Relaxed structures: Ir(111) on ZnO(11−20) (wurtzite structure)

The metal film is strained to fit the substrate, and the learned potential PET-MAD placed it. DFT then relaxed the substrate's upper half and the film's two nearest planes, with the rest of the film rigid.

The substrate's slab alone (36 O and 36 Zn atoms), relaxed in r2SCAN+rVV10:
72
Lattice="0 5.1955 0 -16.7585 0 0 0 0 27.9505" pbc="T T F"
O -12.997 0.658 5.5
O -7.411 0.658 5.5
O -1.825 0.658 5.5
O -14.935 3.254 5.501
O -9.349 3.254 5.501
O -3.763 3.254 5.501
Zn -13.246 2.485 5.732
Zn -7.66 2.485 5.732
Zn -2.074 2.485 5.732
Zn -14.683 5.082 5.737
Zn -9.097 5.082 5.737
Zn -3.511 5.082 5.737
Zn -12.079 0.022 7.081
Zn -6.493 0.022 7.081
Zn -0.907 0.022 7.081
O -15.811 0.648 7.119
O -10.225 0.648 7.119
O -4.639 0.648 7.119
Zn -15.853 2.621 7.082
Zn -10.267 2.621 7.082
Zn -4.68 2.621 7.082
O -12.121 3.245 7.118
O -6.534 3.245 7.118
O -0.948 3.245 7.118
O -13.034 0.624 8.748
O -7.448 0.624 8.748
O -1.862 0.624 8.748
Zn -13.034 2.596 8.748
Zn -7.448 2.596 8.748
Zn -1.862 2.596 8.748
O -14.896 3.222 8.748
O -9.31 3.222 8.748
O -3.724 3.222 8.748
Zn -14.896 5.194 8.748
Zn -9.31 5.194 8.748
Zn -3.724 5.194 8.748
Zn -15.839 2.589 10.335
Zn -10.253 2.589 10.335
Zn -4.667 2.589 10.335
Zn -12.091 5.186 10.335
Zn -6.505 5.186 10.335
Zn -0.919 5.186 10.335
O -15.811 0.615 10.367
O -10.225 0.615 10.367
O -4.639 0.615 10.367
O -12.118 3.213 10.367
O -6.532 3.213 10.367
O -0.946 3.213 10.367
O -13.009 0.624 11.972
O -7.423 0.624 11.972
O -1.837 0.624 11.972
Zn -13.069 2.593 12.016
Zn -7.483 2.593 12.016
Zn -1.897 2.593 12.016
O -14.919 3.222 11.971
O -9.333 3.222 11.971
O -3.747 3.222 11.971
Zn -14.86 5.19 12.016
Zn -9.274 5.19 12.016
Zn -3.688 5.19 12.016
Zn -16.038 2.454 13.357
Zn -10.452 2.454 13.357
Zn -4.866 2.454 13.357
Zn -11.889 5.052 13.357
Zn -6.303 5.052 13.357
Zn -0.717 5.052 13.357
O -15.785 0.628 13.593
O -10.199 0.628 13.593
O -4.613 0.628 13.593
O -12.142 3.226 13.592
O -6.556 3.226 13.592
O -0.97 3.226 13.592

The strained film alone (56 Ir atoms), relaxed in r2SCAN+rVV10:
56
Lattice="0 5.1955 0 -16.7585 0 0 0 0 27.9505" pbc="T T F"
Ir -16.369 0.08 15.945
Ir -4.398 0.451 15.945
Ir -9.187 0.822 15.945
Ir -13.975 1.193 15.945
Ir -2.004 1.564 15.945
Ir -6.793 1.936 15.945
Ir -11.581 2.307 15.945
Ir -16.369 2.678 15.945
Ir -4.398 3.049 15.945
Ir -9.187 3.42 15.945
Ir -13.975 3.791 15.945
Ir -2.004 4.162 15.945
Ir -6.793 4.533 15.945
Ir -11.581 4.904 15.945
Ir -2.839 0.295 18.132
Ir -7.627 0.666 18.132
Ir -12.415 1.038 18.132
Ir -0.444 1.409 18.132
Ir -5.233 1.78 18.132
Ir -10.021 2.151 18.132
Ir -14.809 2.522 18.132
Ir -2.839 2.893 18.132
Ir -7.627 3.264 18.132
Ir -12.415 3.635 18.132
Ir -0.444 4.006 18.132
Ir -5.233 4.378 18.132
Ir -10.021 4.749 18.132
Ir -14.809 5.12 18.132
Ir -1.27 0.144 20.313
Ir -6.058 0.515 20.313
Ir -10.846 0.887 20.313
Ir -15.634 1.258 20.313
Ir -3.664 1.629 20.313
Ir -8.452 2 20.313
Ir -13.24 2.371 20.313
Ir -1.27 2.742 20.313
Ir -6.058 3.113 20.313
Ir -10.846 3.484 20.313
Ir -15.634 3.855 20.313
Ir -3.664 4.226 20.313
Ir -8.452 4.598 20.313
Ir -13.24 4.969 20.313
Ir -16.432 0.021 22.526
Ir -4.462 0.392 22.526
Ir -9.25 0.763 22.526
Ir -14.038 1.134 22.526
Ir -2.068 1.505 22.526
Ir -6.856 1.876 22.526
Ir -11.644 2.247 22.526
Ir -16.432 2.618 22.526
Ir -4.462 2.989 22.526
Ir -9.25 3.361 22.526
Ir -14.038 3.732 22.526
Ir -2.068 4.103 22.526
Ir -6.856 4.474 22.526
Ir -11.644 4.845 22.526
